Relaxed surfaces of Fe5SiB2 (I4/mcm)

Miller indices refer to the conventional cell with roughly a = 5.5 Å, c = 10.3 Å. A slab's termination, or an adsorbate's site, needn't be the most stable one. Unless it was free, the lattice is the bulk crystal's, which may come from another functional.

A (105) slab (24 B, 60 Fe and 12 Si atoms, net moment 139.4 μB), relaxed in r2SCAN with the first 39 atoms held:
96
Lattice="5.5487 0 0 -2.7743 14.7903 0 0 0 27.1767" pbc="T T F"
Fe -1.841 10.928 11.235
Si 2.774 7.052 11.444
Fe 3.708 3.176 11.654
B 0.652 13.758 11.699
Fe 1.841 9.177 11.882
Fe 2.774 13.146 11.926
Fe 0.933 2.325 11.969
Fe -0.933 8.326 12.197
B -0.652 12.535 12.152
Si 0 4.45 12.407
Fe 4.615 0.574 12.616
B 2.122 11.156 12.662
Fe 0.933 6.575 12.845
Fe 0 10.544 12.888
Fe -0.933 14.514 12.931
B 3.426 9.933 13.114
Fe 3.708 5.724 13.16
Si 2.774 1.848 13.369
B 0.652 8.554 13.624
Fe 0.933 12.763 13.579
Fe 1.841 3.973 13.807
Fe 2.774 7.942 13.851
Fe -1.841 11.912 13.894
Fe 4.615 3.122 14.122
B -0.652 7.331 14.077
Si 2.774 14.036 14.332
Fe 1.841 10.161 14.541
B 2.122 5.952 14.587
Fe 0.933 1.371 14.77
Fe 0 5.34 14.813
Fe -0.933 9.31 14.856
B 3.426 4.729 15.039
Fe 3.708 0.52 15.085
Si 0 11.434 15.294
B 0.652 3.35 15.549
Fe 0.933 7.559 15.504
Fe -0.933 13.559 15.732
Fe 2.774 2.738 15.776
Fe 3.708 6.708 15.819
Fe 3.776 7.276 7.201
Fe 1.025 6.567 7.477
Si 0.004 2.699 7.597
B 3.517 9.26 7.895
Fe 4.569 4.779 8.124
B 2.127 8.259 8.087
Fe 0.016 8.752 8.141
Fe 1.79 4.034 8.389
B -0.598 6.739 8.825
Fe -1.1 10.89 8.829
Fe 3.773 2.149 9.064
Fe 2.781 6.171 9.07
Fe 2.031 10.072 9.202
Fe 0.983 1.413 9.339
B 0.657 5.517 9.284
Si 2.701 12.351 9.391
B 3.43 4.144 9.733
Fe 3.749 8.34 9.79
Fe 0.006 3.566 10.026
Fe 1.771 14.383 10.046
Fe 0.936 7.528 10.08
B 2.132 2.94 10.17
Fe -0.976 13.566 10.297
Si 0.049 9.673 10.454
B 4.91 1.557 10.703
Fe -0.912 5.797 10.728
Fe 0.953 11.781 10.898
Fe 2.765 0.968 10.963
B 0.648 0.339 11.146
Fe 1.871 4.91 11.051
B 4.909 2.14 16.025
Fe 1.856 12.697 16.019
Si 2.824 8.806 16.283
Fe 1.753 4.91 16.485
B 2.137 0.761 16.561
Fe 0.007 0.145 16.739
Fe 4.56 4.114 16.715
Fe -1.842 10.957 16.663
Fe 0.97 10.134 16.94
B 0.647 14.335 17.017
Si -0.106 6.146 17.34
Fe 0.98 2.321 17.391
B -2.116 12.958 17.471
Fe -0.76 8.409 17.556
Fe 3.777 1.551 17.67
Fe 0.003 12.3 17.678
Fe 1.682 7.563 17.912
B 2.173 11.744 17.924
Si 2.811 3.652 18.193
Fe -0.986 14.458 18.361
Fe 2.795 9.703 18.582
Fe 1.812 13.703 18.617
B -0.641 10.226 18.676
B 0.733 9.192 18.827
Fe -1.785 11.881 19.307
Fe 1.053 11.172 19.534
Si 0.026 13.206 20.095
